Relaxed crystal structures

Co4Al (I4/m), relaxed in r2SCAN:
{"group": "I4/m", "cell": {"a": 5.594, "c": 3.628}, "sites": [["Co", "8h", 0.196, 0.4036, 0], ["Al", "2a", 0, 0, 0]]}

Co2Si (Pnma), relaxed in OFR2:
{"group": "Pnma", "cell": {"a": 4.828, "b": 3.683, "c": 6.959}, "sites": [["Co", "4c", 0.036, 0.25, 0.2195], ["Co", "4c", 0.1735, 0.25, 0.5636], ["Si", "4c", 0.2008, 0.25, 0.8947]]}

Co8H (R-3m), relaxed in r2SCAN:
{"group": "R-3m", "cell": {"a": 2.499, "c": 49.496}, "sites": [["Co", "6c", 0, 0, 0.3095], ["Co", "6c", 0, 0, 0.0645], ["Co", "6c", 0, 0, 0.4387], ["Co", "6c", 0, 0, 0.1871], ["H", "3a", 0, 0, 0]]}
